Relaxed surfaces of Tm5Te8 (C2/m)

Miller indices refer to the conventional cell with roughly a = 14.4 Å, b = 8.6 Å, c = 10.2 Å, beta = 133.6°. A slab's termination, or an adsorbate's site, needn't be the most stable one. Unless it was free, the lattice is the bulk crystal's, which may come from another functional.

A (11-1) slab (16 Te and 10 Tm atoms), relaxed in r2SCAN+rVV10:
26
Lattice="8.2442 0 0 -2.0787 8.217 0 0 0 25.6336" pbc="T T F"
Te 0.448 2.258 7.531
Te -0.544 6.579 7.492
Tm 3.078 0.89 8.021
Te 4.447 3.485 8.139
Tm 1.761 4.833 8.243
Te 3.444 7.399 8.206
Tm 8.172 0.002 9.422
Te 2.516 0.724 10.937
Tm 4.107 3.319 11.135
Te 1.465 4.743 11.107
Tm 2.939 7.302 11.292
Te 6.645 1.691 11.449
Te 5.685 5.899 11.352
Te 3.894 3.244 14.185
Tm 5.522 5.85 14.342
Te 2.776 7.253 14.281
Te 0.831 0.192 14.527
Tm 6.432 1.616 14.498
Te -0.221 4.211 14.697
Tm 2.368 4.933 16.211
Tm 0.534 0.102 17.391
Te 5.017 5.753 17.428
Te 6.092 1.45 17.495
Tm -0.783 4.045 17.613
Te 1.848 2.677 18.103
Te 0.76 6.573 18.142

A (20-1) slab (32 Te and 20 Tm atoms), relaxed in r2SCAN+rVV10:
52
Lattice="8.4758 0 0 -0.0331 14.6997 0 0 0 29.4311" pbc="T T F"
Tm 8.465 0.033 8.071
Te 6.405 6.166 9.318
Te -0.002 9.77 9.298
Te 4.313 9.806 9.302
Te 0.091 2.466 9.425
Te 4.249 2.491 9.39
Te 2.177 6.121 9.447
Te 2.137 13.584 9.396
Te 6.384 13.539 9.545
Tm 2.145 10.934 10.947
Tm 6.332 3.785 11.041
Tm 0.008 7.378 11.114
Tm 4.332 7.409 11.101
Tm 6.398 10.874 11.149
Tm 2.253 3.732 11.24
Tm 4.24 0.207 11.29
Tm 0.133 0.073 11.546
Te 4.244 12.274 12.811
Te 0.025 4.926 12.914
Te 2.168 8.594 12.911
Te 0.056 12.159 12.918
Te 6.39 1.349 13.011
Te 4.322 5.004 12.997
Te 6.414 8.548 12.968
Te 2.218 1.35 13.091
Tm 2.232 11.013 14.663
Tm 6.421 3.809 14.768
Te 6.435 13.472 16.34
Te 4.331 9.818 16.434
Te 2.263 13.473 16.421
Te 0.121 2.663 16.513
Te 6.485 6.228 16.521
Te 2.24 6.273 16.463
Te 0.153 9.896 16.517
Te 4.409 2.547 16.62
Tm 0.078 0.049 17.885
Tm 4.413 14.615 18.142
Tm 6.401 11.089 18.191
Tm 2.255 3.947 18.282
Tm 0.169 7.444 18.317
Tm 4.322 7.413 18.33
Tm 2.321 11.036 18.39
Tm 6.508 3.888 18.484
Te 2.27 1.283 19.886
Te 6.516 1.238 20.035
Te 6.476 8.701 19.984
Te 4.404 12.331 20.042
Te 0.086 12.356 20.006
Te 4.34 5.016 20.129
Te 0.18 5.052 20.133
Te 2.248 8.656 20.113
Tm 0.221 0.089 21.361

A (001) slab (16 Te and 10 Tm atoms), relaxed in r2SCAN+rVV10 with the first 9 atoms held:
26
Lattice="8.2442 0 0 -3.8702 7.2793 0 0 0 28.8349" pbc="T T F"
Tm 3.909 0.014 12.573
Tm 6.197 3.821 12.573
Te 0.566 4.614 13.774
Te 6.46 1.072 13.851
Te 2.365 1.002 14.984
Te 4.6 4.721 14.984
Tm 8.028 0.13 16.24
Tm -0.899 5.494 16.172
Tm 4.84 2.046 16.308
Te 2.428 1.162 7.579
Te 4.487 4.59 7.579
Tm 5.007 1.945 8.858
Tm 2.075 3.707 9.083
Tm -1.541 5.88 9.074
Te -0.686 3.006 9.926
Te 1.398 6.474 9.926
Te 3.601 2.79 11.388
Te -2.693 6.572 11.581
Te -0.648 2.804 17.534
Te 1.594 6.535 17.534
Te -2.594 6.513 18.666
Te 3.32 2.959 18.951
Tm -2.014 3.9 19.856
Tm -0.015 7.227 19.856
Te 4.307 2.366 21.507
Te 0.082 4.904 21.483
